Relaxed structures: Pmn21 Cu2MgSiS4(110) on P42/mnm SnO2(100)

1 cell of Cu2MgSiS4(110) on 4 of SnO2(100), with [001] along [001]; the film is strained by +4.2% and −3.6% in the plane and +0.1% along its normal. The learned potential PET-MAD placed the film on the substrate, for up to three pairs of terminations. DFT then relaxed up to 6 Å on each side of the interface, with the rest of the substrate held and the rest of the film rigid, and the same atoms of each slab alone.

The interface (16 Cu, 8 Mg, 64 O, 32 S, 8 Si and 32 Sn atoms), relaxed in r2SCAN+rVV10:
160
Lattice="6.4097 0 0 0 9.5039 0 0 0 51.84" pbc="T T F"
O 3.204 1.725 6.585
O 6.409 1.725 6.585
O 3.204 6.477 6.585
O 6.409 6.477 6.585
Sn 1.601 2.321 7.619
Sn 4.806 2.321 7.619
Sn 1.601 7.073 7.619
Sn 4.806 7.073 7.619
O 0 3.425 8.478
O 3.205 3.425 8.478
O 0 8.177 8.478
O 3.205 8.177 8.478
O 1.601 0.973 9.136
O 4.806 0.973 9.136
O 1.601 5.725 9.136
O 4.806 5.725 9.136
Sn 3.203 0.005 10.021
Sn 6.408 0.005 10.021
Sn 3.203 4.757 10.021
Sn 6.408 4.757 10.021
O 1.601 3.822 10.928
O 4.806 3.822 10.928
O 1.601 8.574 10.928
O 4.806 8.574 10.928
O 0 1.451 11.48
O 3.205 1.451 11.48
O 0 6.203 11.48
O 3.205 6.203 11.48
Sn 1.602 2.376 12.393
Sn 4.807 2.376 12.393
Sn 1.602 7.128 12.393
Sn 4.807 7.128 12.393
O 0 3.3 13.316
O 3.205 3.3 13.316
O 0 8.052 13.316
O 3.205 8.052 13.316
O 1.602 0.923 13.845
O 4.807 0.923 13.845
O 1.602 5.676 13.845
O 4.807 5.676 13.845
Sn 0 0 14.769
Sn 3.205 0 14.769
Sn 0 4.752 14.769
Sn 3.205 4.752 14.769
O 1.602 3.828 15.692
O 4.807 3.828 15.692
O 1.602 8.58 15.692
O 4.807 8.58 15.692
O 0 1.452 16.221
O 3.205 1.452 16.221
O 0 6.204 16.221
O 3.205 6.204 16.221
Sn 1.602 2.376 17.145
Sn 4.807 2.376 17.145
Sn 1.602 7.128 17.145
Sn 4.807 7.128 17.145
O 0 3.3 18.068
O 3.205 3.3 18.068
O 0 8.052 18.068
O 3.205 8.052 18.068
O 1.602 0.923 18.597
O 4.807 0.923 18.597
O 1.602 5.676 18.597
O 4.807 5.676 18.597
Sn 0 0 19.521
Sn 3.205 0 19.521
Sn 0 4.752 19.521
Sn 3.205 4.752 19.521
O 1.611 8.58 20.421
O 4.799 8.578 20.401
O 1.596 3.815 20.455
O 4.812 3.815 20.455
O 0.002 1.414 21.041
O 3.196 1.419 21.026
O 0.012 6.214 20.953
O 3.193 6.18 21.008
Sn 4.813 7.154 21.838
Sn 1.599 2.372 21.937
Sn 4.801 2.356 21.931
Sn 1.597 7.162 21.884
O 6.396 8.166 22.672
O 3.205 3.369 22.769
O 3.225 8.089 22.8
O 6.396 3.327 22.864
O 1.523 5.816 23.425
O 4.868 5.842 23.376
O 4.78 1.017 23.509
O 1.633 1.091 23.571
Sn 3.202 4.86 24.116
Sn 0.024 9.418 24.24
Sn 6.367 4.697 24.369
Sn 3.202 9.357 24.418
O 1.542 8.491 25.129
O 1.701 4.102 25.25
O 4.653 4.226 25.311
O 4.916 8.736 25.368
S 6.16 2.423 26.842
Mg 2.086 2.991 26.782
S 3.068 0.774 27.11
Cu 5.276 0.368 27.173
S 6.287 5.85 27.623
Si 5.514 3.947 28.182
Cu 1.976 5.871 28.241
S 3.38 4.128 28.422
S 0.13 9.165 28.874
Si 2.26 9.387 28.883
S 3.163 7.472 29.221
Cu 5.479 7.189 29.321
S 6.284 3.396 30.13
Cu 2.148 3.277 30.166
S 2.921 1.133 30.49
Mg 5.42 1.136 30.491
Mg 2.246 6.745 31.432
S 6.155 6.734 31.502
S 3.085 4.467 31.901
Cu 5.375 4.622 31.856
Cu 2.173 0.489 32.553
S 6.283 0.465 32.716
Si 5.471 8.025 33.074
S 3.32 8.088 33.173
S 0.119 3.787 33.684
Si 2.27 3.85 33.786
S 3.081 1.905 34.143
Cu 5.375 1.889 34.307
Cu 2.169 7.253 35
S 6.289 7.409 34.958
S 2.942 5.138 35.35
Mg 5.434 5.148 35.381
Mg 2.225 1.212 36.342
S 6.146 1.223 36.376
Cu 5.375 8.612 36.723
S 3.085 8.457 36.768
Cu 2.173 4.479 37.419
S 6.283 4.455 37.582
Si 5.471 2.511 37.941
S 3.32 2.574 38.04
S 0.119 7.776 38.551
Si 2.27 7.84 38.653
S 3.081 5.895 39.01
Cu 5.375 5.879 39.174
S 6.289 1.895 39.825
Cu 2.169 1.739 39.867
S 2.937 9.13 40.209
Mg 5.402 9.152 40.179
Mg 2.209 5.175 41.196
S 6.12 5.155 41.223
S 3.051 2.915 41.694
Cu 5.366 3.007 41.688
S 6.325 8.442 42.32
Cu 2.236 8.562 42.297
Si 5.503 6.534 42.757
S 3.34 6.587 42.869
Cu 5.08 0.463 43.386
S 0.083 2.193 43.566
Si 2.259 2.236 43.617
S 2.985 0.315 44.027
Cu 2.024 5.403 44.252
Mg 5.081 3.917 44.439
S 6.304 5.978 44.642
S 2.841 3.54 45.202

The strained slab of Pmn21 Cu2MgSiS4(110) alone (16 Cu, 8 Mg, 32 S and 8 Si atoms), relaxed in r2SCAN+rVV10:
64
Lattice="6.4097 0 0 0 9.5039 0 0 0 32" pbc="T T F"
S 6.032 2.858 6.655
S 3.066 0.413 7.201
Mg 1.869 2.479 7.4
Cu 5.204 0.975 7.567
S 6.179 6.071 7.862
Si 5.461 4.147 8.26
S 3.276 4.177 8.313
Cu 1.876 5.906 8.464
S 0.109 9.322 8.974
Si 2.276 9.362 9.094
S 3.094 7.451 9.531
Cu 5.396 7.367 9.556
Cu 2.126 3.406 10.185
S 6.232 3.457 10.179
S 2.888 1.232 10.627
Mg 5.386 1.197 10.665
S 6.117 6.772 11.649
Mg 2.169 6.744 11.677
S 3.066 4.496 12.039
Cu 5.356 4.651 11.994
Cu 2.154 0.518 12.691
S 6.264 0.494 12.854
Si 5.452 8.054 13.212
S 3.301 8.117 13.311
S 0.1 3.816 13.822
Si 2.251 3.879 13.924
S 3.062 1.934 14.281
Cu 5.356 1.918 14.445
Cu 2.15 7.282 15.138
S 6.27 7.438 15.096
S 2.923 5.167 15.488
Mg 5.415 5.177 15.519
Mg 2.206 1.24 16.48
S 6.126 1.252 16.514
S 3.066 8.486 16.906
Cu 5.356 8.641 16.861
Cu 2.154 4.508 17.558
S 6.264 4.484 17.72
Si 5.452 2.54 18.079
S 3.301 2.602 18.178
S 0.1 7.805 18.689
Si 2.251 7.869 18.791
S 3.062 5.924 19.148
Cu 5.356 5.907 19.312
Cu 2.15 1.768 20.005
S 6.27 1.924 19.962
S 2.918 9.159 20.347
Mg 5.383 9.181 20.317
Mg 2.19 5.204 21.334
S 6.101 5.184 21.361
S 3.031 2.944 21.832
Cu 5.347 3.036 21.826
Cu 2.216 8.591 22.435
S 6.306 8.471 22.458
Si 5.484 6.563 22.895
S 3.321 6.616 23.007
Cu 5.061 0.492 23.524
S 0.064 2.222 23.703
Si 2.24 2.264 23.755
S 2.966 0.344 24.165
Cu 2.005 5.432 24.39
Mg 5.062 3.946 24.577
S 6.285 6.007 24.78
S 2.822 3.569 25.34
